Relaxed structures: Cmcm ZrSi2(021) on R-3 BiI3(01-12)

4 cells of ZrSi2(021) on 2 of BiI3(01-12), with [100] along [2-1-10]; the film is strained by +2.6% and −0.5% in the plane and −0.6% along its normal. The learned potential PET-MAD placed the film on the substrate, for up to three pairs of terminations. DFT then relaxed up to 6 Å on each side of the interface, with the rest of the substrate held and the rest of the film rigid, and the same atoms of each slab alone.

The interface (16 Bi, 48 I, 64 Si and 32 Zr atoms), relaxed in r2SCAN+rVV10:
160
Lattice="7.5586 0 0 0 16.4428 0 0 0 50.4" pbc="T T F"
I 6.321 8.171 7.138
I 6.321 16.393 7.138
I 2.477 1.123 9.065
I 2.477 9.345 9.065
Bi 7.331 8.011 9.791
Bi 7.331 16.232 9.791
I 6.257 2.282 10.843
I 6.257 10.503 10.843
I 5.002 6.264 10.947
I 5.002 14.485 10.947
Bi 3.611 0.644 11.9
Bi 3.611 8.866 11.9
I 2.523 3.406 12.712
I 2.523 11.627 12.712
I 1.212 7.41 12.796
I 1.212 15.631 12.796
I 6.306 4.607 14.594
I 6.306 12.829 14.594
I 5.023 0.389 14.655
I 5.023 8.61 14.655
Bi 3.779 3.075 15.526
Bi 3.779 11.297 15.526
I 2.496 5.751 16.419
I 2.496 13.972 16.419
I 1.283 1.54 16.494
I 1.283 9.762 16.494
Bi 0 4.216 17.387
Bi 0 12.437 17.387
I 5.032 2.684 18.32
I 6.315 6.902 18.258
I 5.032 10.905 18.32
I 6.315 15.124 18.258
I 2.527 8.082 20.141
I 2.527 16.303 20.141
I 1.244 3.863 20.203
I 1.244 12.085 20.203
Bi 0 6.55 21.074
Bi 0 14.771 21.074
I 6.276 1.004 21.967
I 5.062 5.015 22.041
I 6.276 9.225 21.967
I 5.062 13.236 22.041
Bi 3.779 7.69 22.934
Bi 3.779 15.912 22.934
I 2.535 2.156 23.806
I 2.535 10.377 23.806
I 1.252 6.159 23.867
I 1.252 14.38 23.867
I 6.299 11.659 25.561
I 5.07 7.283 25.662
I 4.831 15.622 25.812
I 6.134 3.196 25.944
Bi 3.893 10.028 26.47
Bi 3.67 1.866 26.738
I 0.939 16.421 27.166
I 1.513 8.393 27.526
I 2.574 12.557 27.744
Bi 0.063 10.946 28.417
I 3.656 4.468 28.897
I 5.34 8.859 29.093
I 3.99 0.119 29.445
Bi 0.033 1.935 29.371
I 6.183 13.535 29.371
I 7.506 5.748 29.649
Si 1.927 2.507 31.14
Si 5.662 2.522 31.191
Si 0.096 10.726 31.194
Si 3.785 10.836 31.233
Si 3.725 7.073 31.612
Si 1.842 15.234 31.575
Si 0.013 7.118 31.796
Si 5.76 15.342 31.807
Zr 3.765 4.307 32.077
Zr 1.913 12.553 32.24
Zr 5.718 12.558 32.201
Zr 0.003 4.319 32.264
Zr 3.793 0.868 32.407
Zr 5.651 9.102 32.378
Zr 0.031 0.803 32.469
Zr 1.953 9.07 32.48
Si 5.609 6.27 33.016
Si 3.765 14.514 32.999
Si 1.931 6.242 33.073
Si 0.07 14.439 33.151
Si 1.886 2.808 33.475
Si 5.689 2.831 33.506
Si 3.808 11.048 33.541
Si 0.021 11.075 33.501
Si 1.917 0.606 34.416
Si 5.674 0.621 34.411
Si 3.814 8.825 34.41
Si 0.005 8.865 34.403
Si 0.013 5.41 34.825
Si 3.796 5.407 34.776
Si 1.913 13.656 34.82
Si 5.677 13.656 34.792
Zr 0.015 2.684 35.471
Zr 3.789 2.694 35.466
Zr 1.906 10.921 35.465
Zr 5.69 10.92 35.466
Zr 1.904 7.344 35.716
Zr 5.688 7.338 35.711
Zr 0.017 15.566 35.746
Zr 3.798 15.573 35.724
Si 1.905 4.607 36.411
Si 5.684 4.607 36.411
Si 0.016 12.829 36.411
Si 3.795 12.829 36.411
Si 1.906 1.2 36.759
Si 5.685 1.2 36.759
Si 0.016 9.421 36.759
Si 3.795 9.421 36.759
Si 0.016 7.222 37.703
Si 3.796 7.222 37.703
Si 1.906 15.443 37.703
Si 5.685 15.443 37.703
Si 0.016 3.814 38.051
Si 3.795 3.814 38.051
Si 1.905 12.036 38.051
Si 5.685 12.036 38.051
Zr 0.015 1.091 38.71
Zr 3.794 1.091 38.71
Zr 1.904 9.312 38.71
Zr 5.684 9.312 38.71
Zr 1.906 5.725 38.975
Zr 5.685 5.725 38.975
Zr 0.016 13.946 38.975
Zr 3.795 13.946 38.975
Si 1.905 3.011 39.627
Si 5.684 3.011 39.627
Si 0.015 11.233 39.627
Si 3.795 11.233 39.627
Si 0.015 7.852 40.065
Si 3.795 7.852 40.065
Si 1.905 16.073 40.065
Si 5.684 16.073 40.065
Si 0.017 5.636 40.967
Si 3.796 5.636 40.967
Si 1.907 13.858 40.967
Si 5.686 13.858 40.967
Si 0.019 2.141 41.368
Si 3.798 2.141 41.368
Si 1.908 10.362 41.368
Si 5.688 10.362 41.368
Zr 1.905 7.609 42.05
Zr 5.684 7.609 42.05
Zr 0.015 15.83 42.05
Zr 3.794 15.83 42.05
Zr 1.908 4.092 42.222
Zr 5.687 4.092 42.222
Zr 0.018 12.313 42.222
Zr 3.797 12.313 42.222
Si 1.907 1.435 42.792
Si 5.687 1.435 42.792
Si 0.018 9.656 42.792
Si 3.797 9.656 42.792
Si 0.018 5.835 43.285
Si 3.798 5.835 43.285
Si 1.908 14.056 43.285
Si 5.687 14.056 43.285

The strained slab of Cmcm ZrSi2(021) alone (64 Si and 32 Zr atoms), relaxed in r2SCAN+rVV10:
96
Lattice="7.5586 0 0 0 16.4428 0 0 0 25.6" pbc="T T F"
Si 1.889 2.586 6.755
Si 5.669 2.586 6.755
Si 0 10.808 6.755
Si 3.779 10.808 6.755
Si 0 6.995 7.144
Si 3.779 6.995 7.144
Si 1.89 15.216 7.144
Si 5.669 15.216 7.144
Zr 0 4.316 7.805
Zr 3.779 4.316 7.805
Zr 1.89 12.538 7.805
Zr 5.669 12.538 7.805
Zr 0 0.839 8.017
Zr 3.779 0.839 8.017
Zr 1.89 9.061 8.017
Zr 5.669 9.061 8.017
Si 1.89 6.298 8.606
Si 5.669 6.298 8.606
Si 0 14.519 8.606
Si 3.779 14.519 8.606
Si 1.89 2.764 9.068
Si 5.669 2.764 9.068
Si 0 10.986 9.068
Si 3.779 10.986 9.068
Si 1.89 0.564 9.964
Si 5.669 0.564 9.964
Si 0 8.785 9.964
Si 3.779 8.785 9.964
Si 0 5.436 10.376
Si 3.779 5.436 10.376
Si 1.889 13.657 10.376
Si 5.669 13.657 10.376
Zr 0 2.703 11.038
Zr 3.779 2.703 11.038
Zr 1.889 10.924 11.038
Zr 5.669 10.924 11.038
Zr 1.89 7.351 11.318
Zr 5.669 7.351 11.318
Zr 0 15.572 11.318
Zr 3.779 15.572 11.318
Si 1.889 4.615 11.983
Si 5.668 4.615 11.983
Si -0.001 12.837 11.983
Si 3.779 12.837 11.983
Si 1.89 1.208 12.33
Si 5.669 1.208 12.33
Si 0 9.429 12.33
Si 3.779 9.429 12.33
Si 0 7.23 13.274
Si 3.779 7.23 13.274
Si 1.89 15.451 13.274
Si 5.669 15.451 13.274
Si -0.001 3.822 13.623
Si 3.779 3.822 13.623
Si 1.889 12.044 13.623
Si 5.668 12.044 13.623
Zr 3.778 1.099 14.281
Zr 7.557 1.099 14.281
Zr 1.888 9.32 14.281
Zr 5.667 9.32 14.281
Zr 1.89 5.733 14.547
Zr 5.669 5.733 14.547
Zr 0 13.954 14.547
Zr 3.779 13.954 14.547
Si 1.889 3.019 15.199
Si 5.668 3.019 15.199
Si 3.778 11.241 15.199
Si 7.558 11.241 15.199
Si 3.779 7.86 15.636
Si 7.558 7.86 15.636
Si 1.889 16.081 15.636
Si 5.668 16.081 15.636
Si 0.001 5.644 16.538
Si 3.78 5.644 16.538
Si 1.89 13.866 16.538
Si 5.67 13.866 16.538
Si 0.003 2.149 16.939
Si 3.782 2.149 16.939
Si 1.892 10.37 16.939
Si 5.671 10.37 16.939
Zr 1.888 7.616 17.622
Zr 5.668 7.616 17.622
Zr 3.778 15.838 17.622
Zr 7.557 15.838 17.622
Zr 1.892 4.099 17.794
Zr 5.671 4.099 17.794
Zr 0.002 12.321 17.794
Zr 3.781 12.321 17.794
Si 1.891 1.442 18.364
Si 5.671 1.442 18.364
Si 0.002 9.664 18.364
Si 3.781 9.664 18.364
Si 0.002 5.843 18.856
Si 3.781 5.843 18.856
Si 1.892 14.064 18.856
Si 5.671 14.064 18.856

The interface (16 Bi, 48 I, 64 Si and 32 Zr atoms), relaxed in r2SCAN+rVV10:
160
Lattice="7.5586 0 0 0 16.4428 0 0 0 48" pbc="T T F"
I 2.525 1.09 6.898
I 2.525 9.312 6.898
I 1.182 5.063 6.959
I 1.182 13.285 6.959
Bi 0.171 7.525 7.967
Bi 0.171 15.746 7.967
I 6.288 2.27 8.682
I 6.288 10.491 8.682
I 5.057 6.265 8.831
I 5.057 14.486 8.831
Bi 3.922 0.82 9.634
Bi 3.922 9.041 9.634
I 2.535 3.412 10.572
I 2.535 11.634 10.572
I 1.255 7.405 10.665
I 1.255 15.626 10.665
I 6.306 4.607 12.438
I 6.306 12.829 12.438
I 5.023 0.389 12.499
I 5.023 8.61 12.499
Bi 3.779 3.075 13.371
Bi 3.779 11.297 13.371
I 1.283 1.54 14.338
I 2.496 5.751 14.264
I 1.283 9.762 14.338
I 2.496 13.972 14.264
Bi 0 4.216 15.231
Bi 0 12.437 15.231
I 6.315 6.902 16.102
I 6.315 15.124 16.102
I 5.032 2.684 16.164
I 5.032 10.905 16.164
I 1.244 3.863 18.047
I 2.527 8.082 17.985
I 1.244 12.085 18.047
I 2.527 16.303 17.985
Bi 0 6.55 18.918
Bi 0 14.771 18.918
I 6.276 1.004 19.811
I 6.276 9.225 19.811
I 5.062 5.015 19.886
I 5.062 13.236 19.886
Bi 3.779 7.69 20.779
Bi 3.779 15.912 20.779
I 2.535 2.156 21.65
I 2.535 10.377 21.65
I 1.252 6.159 21.712
I 1.252 14.38 21.712
I 5.164 7.385 23.515
I 6.588 11.613 23.51
I 6.32 3.175 23.589
I 4.982 15.584 23.582
Bi 4.162 10.193 24.22
Bi 3.8 2.003 24.326
I 2.503 4.583 25.171
I 2.974 12.76 25.553
I 1.23 0.229 25.844
I 1.844 8.502 25.844
Bi 0.69 11.066 26.758
I 6.224 5.36 26.88
I 5.7 9.413 27.039
I 4.659 1.585 27.324
Bi 0.613 2.851 27.323
I 6.199 13.655 27.56
Si 2.419 15.32 29.012
Si 0.605 7.112 29.052
Si 4.288 7.092 29.073
Si 6.314 15.742 29.059
Si 6.388 2.592 29.51
Si 2.361 2.667 29.5
Si 0.652 10.792 29.533
Si 4.225 10.829 29.526
Zr 6.257 5.344 29.931
Zr 2.437 5.381 30.101
Zr 0.573 13.545 30.118
Zr 4.324 13.514 30.061
Zr 4.274 0.606 30.242
Zr 0.641 0.633 30.345
Zr 6.217 8.781 30.257
Zr 2.461 8.8 30.372
Si 4.362 3.406 30.857
Si 6.215 11.551 30.893
Si 0.602 3.436 31.045
Si 2.428 11.611 30.99
Si 6.232 14.996 31.327
Si 2.464 15.056 31.344
Si 0.545 6.827 31.372
Si 4.36 6.82 31.376
Si 2.475 0.79 32.304
Si 6.235 0.751 32.259
Si 0.556 9.009 32.28
Si 4.359 9.018 32.278
Si 6.233 4.203 32.627
Si 0.571 12.405 32.65
Si 2.476 4.197 32.66
Si 4.363 12.405 32.656
Zr 2.457 6.918 33.331
Zr 6.237 6.916 33.333
Zr 0.571 15.132 33.318
Zr 4.348 15.124 33.314
Zr 0.57 2.272 33.603
Zr 4.359 2.273 33.552
Zr 2.456 10.488 33.603
Zr 6.242 10.49 33.575
Si 0.57 5.002 34.272
Si 4.349 5.002 34.272
Si 2.46 13.223 34.272
Si 6.239 13.223 34.272
Si 2.46 0.188 34.62
Si 6.24 0.188 34.62
Si 0.571 8.409 34.62
Si 4.35 8.409 34.62
Si 2.461 2.387 35.564
Si 6.24 2.387 35.564
Si 0.571 10.609 35.564
Si 4.35 10.609 35.564
Si 2.46 5.795 35.912
Si 6.239 5.795 35.912
Si 0.57 14.016 35.912
Si 4.349 14.016 35.912
Zr 0.569 0.297 36.57
Zr 4.348 0.297 36.57
Zr 2.459 8.518 36.57
Zr 6.238 8.518 36.57
Zr 0.571 3.884 36.836
Zr 4.35 3.884 36.836
Zr 2.46 12.106 36.836
Zr 6.24 12.106 36.836
Si 0.57 6.598 37.488
Si 4.349 6.598 37.488
Si 2.459 14.819 37.488
Si 6.239 14.819 37.488
Si 2.46 1.757 37.925
Si 6.239 1.757 37.925
Si 0.57 9.979 37.925
Si 4.349 9.979 37.925
Si 2.461 3.973 38.828
Si 6.24 3.973 38.828
Si 0.571 12.194 38.828
Si 4.351 12.194 38.828
Si 2.463 7.468 39.229
Si 6.242 7.468 39.229
Si 0.573 15.69 39.229
Si 4.353 15.69 39.229
Zr 0.569 2.001 39.911
Zr 4.349 2.001 39.911
Zr 2.459 10.222 39.911
Zr 6.238 10.222 39.911
Zr 0.573 5.518 40.083
Zr 4.352 5.518 40.083
Zr 2.462 13.739 40.083
Zr 6.242 13.739 40.083
Si 0.572 8.175 40.653
Si 4.352 8.175 40.653
Si 2.462 16.396 40.653
Si 6.241 16.396 40.653
Si 2.463 3.774 41.145
Si 6.242 3.774 41.145
Si 0.573 11.996 41.145
Si 4.352 11.996 41.145
